Relaxed structures from a DFT study of CO adsorbed on Co/Si-terminated CoSi(100) precovered with 15.4 Si per nm²

They can include metastable forms and reference structures, such as a clean host or a free molecule. Learned potentials proposed many of the starting structures, and made any amorphous part.

A slab (CCo48OSi66), relaxed in rev-vdW-DF2 with the first 48 atoms held:
116
Lattice="12.4992 0 0 -3.1248 9.3744 0 0 0 25" pbc="T T F"
Co 0 2.219 6
Co 6.25 2.219 6
Co 3.125 5.344 6
Co 9.374 5.344 6
Co 0 8.469 6
Co 6.25 8.469 6
Si 0.983 0 6.055
Si 7.232 0 6.055
Si 4.107 3.125 6.055
Si 10.357 3.125 6.055
Si 0.983 6.25 6.055
Si 7.232 6.25 6.055
Si 4.687 0.58 6.874
Si 10.937 0.58 6.874
Co 2.468 1.562 6.929
Co 8.718 1.562 6.929
Si 1.562 3.704 6.874
Si 7.812 3.704 6.874
Co -0.657 4.687 6.929
Co 5.593 4.687 6.929
Si -1.562 6.829 6.874
Si 4.687 6.829 6.874
Co 2.468 7.812 6.929
Co 8.718 7.812 6.929
Co 4.687 2.468 8.21
Co 10.937 2.468 8.21
Co 1.562 5.593 8.21
Co 7.812 5.593 8.21
Co -1.562 8.718 8.21
Co 4.687 8.718 8.21
Si 0.58 1.562 8.264
Si 6.829 1.562 8.264
Si 3.704 4.687 8.264
Si 9.954 4.687 8.264
Si 0.58 7.812 8.264
Si 6.829 7.812 8.264
Co 5.344 0 9.139
Co 11.594 0 9.139
Si 3.125 0.983 9.084
Si 9.374 0.983 9.084
Co 2.219 3.125 9.139
Co 8.469 3.125 9.139
Si 0 4.107 9.084
Si 6.25 4.107 9.084
Co -0.906 6.25 9.139
Co 5.344 6.25 9.139
Si 3.125 7.232 9.084
Si 9.374 7.232 9.084
Co 0.008 2.209 10.426
Co 6.246 2.211 10.439
Co 3.143 5.343 10.438
Co 9.362 5.334 10.436
Co 0.004 8.466 10.435
Co 6.256 8.457 10.427
Si 0.994 0.003 10.48
Si 7.236 0.002 10.476
Si 4.115 3.132 10.481
Si 10.358 3.127 10.471
Si 0.989 6.255 10.475
Si 7.237 6.253 10.491
Si 4.693 0.585 11.294
Si 10.945 0.575 11.275
Co 8.722 1.554 11.343
Si 1.562 3.702 11.281
Si 7.812 3.709 11.289
Co -0.66 4.693 11.323
Si -1.57 6.844 11.271
Si 4.715 6.819 11.287
Co 2.492 1.579 11.356
Co 5.607 4.699 11.375
Co 2.476 7.821 11.352
Co 8.729 7.83 11.353
Co 10.971 2.407 12.644
Co 1.621 5.539 12.639
Si 0.618 1.556 12.69
Co 4.682 2.455 12.679
Co 7.802 5.595 12.694
Si 6.865 7.807 12.723
Co -1.547 8.728 12.669
Co 4.737 8.655 12.651
Si 6.825 1.509 12.755
Si 3.739 4.644 12.755
Si 9.944 4.642 12.754
Si 0.578 7.774 12.753
Si -0.049 4.093 13.446
Si 3.158 7.147 13.429
Si 3.158 0.909 13.493
Si 9.346 0.928 13.464
Co 8.444 3.072 13.514
Si 6.287 3.988 13.499
Co -0.969 6.217 13.474
Si 9.394 7.14 13.474
Co 2.201 9.29 13.575
Co 2.098 3.124 13.653
Co 5.351 6.222 13.714
Co 8.469 9.373 13.681
Si 11.573 2.003 14.874
Si 2.122 5.37 14.968
Si 4.886 8.332 15.035
Si -1.844 9.227 15.016
Si 4.612 2.604 15.078
Si 7.63 6.076 15.065
Si 9.086 4.258 15.421
Si -0.46 7.322 15.423
Si 1.877 7.875 15.442
Si 6.285 0.893 15.522
Si 4.388 4.938 15.467
Si -1.144 5.096 15.591
Si 10.055 0.286 15.737
Si 8.393 2.06 15.686
Si 2.413 1.841 15.794
Si 0.749 3.529 15.784
Si 8.699 8.113 15.912
Si 5.729 6.561 16.435
C 2.702 8.942 16.87
O 2.816 8.836 18.064

A slab (CCo48OSi66), relaxed in rev-vdW-DF2 with the first 48 atoms held:
116
Lattice="12.4992 0 0 -3.1248 9.3744 0 0 0 25" pbc="T T F"
Co 0 2.219 6
Co 6.25 2.219 6
Co 3.125 5.344 6
Co 9.374 5.344 6
Co 0 8.469 6
Co 6.25 8.469 6
Si 0.983 0 6.055
Si 7.232 0 6.055
Si 4.107 3.125 6.055
Si 10.357 3.125 6.055
Si 0.983 6.25 6.055
Si 7.232 6.25 6.055
Si 4.687 0.58 6.874
Si 10.937 0.58 6.874
Co 2.468 1.562 6.929
Co 8.718 1.562 6.929
Si 1.562 3.704 6.874
Si 7.812 3.704 6.874
Co -0.657 4.687 6.929
Co 5.593 4.687 6.929
Si -1.562 6.829 6.874
Si 4.687 6.829 6.874
Co 2.468 7.812 6.929
Co 8.718 7.812 6.929
Co 4.687 2.468 8.21
Co 10.937 2.468 8.21
Co 1.562 5.593 8.21
Co 7.812 5.593 8.21
Co -1.562 8.718 8.21
Co 4.687 8.718 8.21
Si 0.58 1.562 8.264
Si 6.829 1.562 8.264
Si 3.704 4.687 8.264
Si 9.954 4.687 8.264
Si 0.58 7.812 8.264
Si 6.829 7.812 8.264
Co 5.344 0 9.139
Co 11.594 0 9.139
Si 3.125 0.983 9.084
Si 9.374 0.983 9.084
Co 2.219 3.125 9.139
Co 8.469 3.125 9.139
Si 0 4.107 9.084
Si 6.25 4.107 9.084
Co -0.906 6.25 9.139
Co 5.344 6.25 9.139
Si 3.125 7.232 9.084
Si 9.374 7.232 9.084
Co 0.01 2.207 10.422
Co 6.249 2.209 10.434
Co 3.142 5.339 10.435
Co 9.366 5.343 10.435
Co 0.005 8.47 10.436
Co 6.254 8.455 10.428
Si 0.992 0.004 10.479
Si 4.115 3.128 10.476
Si 10.36 3.131 10.465
Si 0.991 6.264 10.477
Si 7.237 6.259 10.49
Si 4.109 9.366 10.49
Si 4.698 0.58 11.289
Si 10.943 0.573 11.271
Co 8.717 1.561 11.335
Si 1.563 3.702 11.277
Si 7.813 3.719 11.28
Co -0.655 4.692 11.318
Si -1.554 6.842 11.277
Si 4.702 6.819 11.304
Co 2.481 1.58 11.363
Co 5.61 4.697 11.354
Co 2.475 7.813 11.354
Co 8.729 7.832 11.366
Co 10.968 2.408 12.626
Co 1.62 5.545 12.629
Si 0.606 1.541 12.703
Co 4.684 2.456 12.662
Si 3.738 4.652 12.734
Si 9.96 4.662 12.748
Co 7.817 5.601 12.689
Si 6.859 7.806 12.727
Co -1.565 8.713 12.661
Co 4.729 8.655 12.671
Si 6.838 1.526 12.768
Si 0.601 7.797 12.805
Si 9.336 0.94 13.441
Si -0.039 4.079 13.433
Si 3.153 0.877 13.477
Co 8.446 3.102 13.489
Si 6.284 4.003 13.475
Co -0.921 6.218 13.494
Si 9.412 7.141 13.488
Si 3.122 7.193 13.495
Co 2.212 9.36 13.545
Co 2.115 3.11 13.648
Co 11.568 0 13.692
Co 5.37 6.209 13.681
Si 11.503 2.029 14.869
Si 2.2 5.254 14.898
Si 4.443 2.654 15.013
Si -1.764 9.118 15.032
Si 7.776 5.975 15.067
Si 5.089 7.999 15.19
Si 9.221 4.157 15.413
Si 4.478 4.934 15.446
Si -0.317 7.273 15.444
Si 6.169 1.193 15.478
Si 8.423 2.003 15.64
Si -1.083 5.074 15.612
Si 2.776 8.323 15.635
Si 10.021 0.19 15.685
Si 2.367 1.778 15.835
Si 0.754 3.482 15.759
Si 8.74 8.092 15.9
Si 5.955 6.282 16.575
C 1.324 7.454 16.604
O 1.265 7.184 17.781
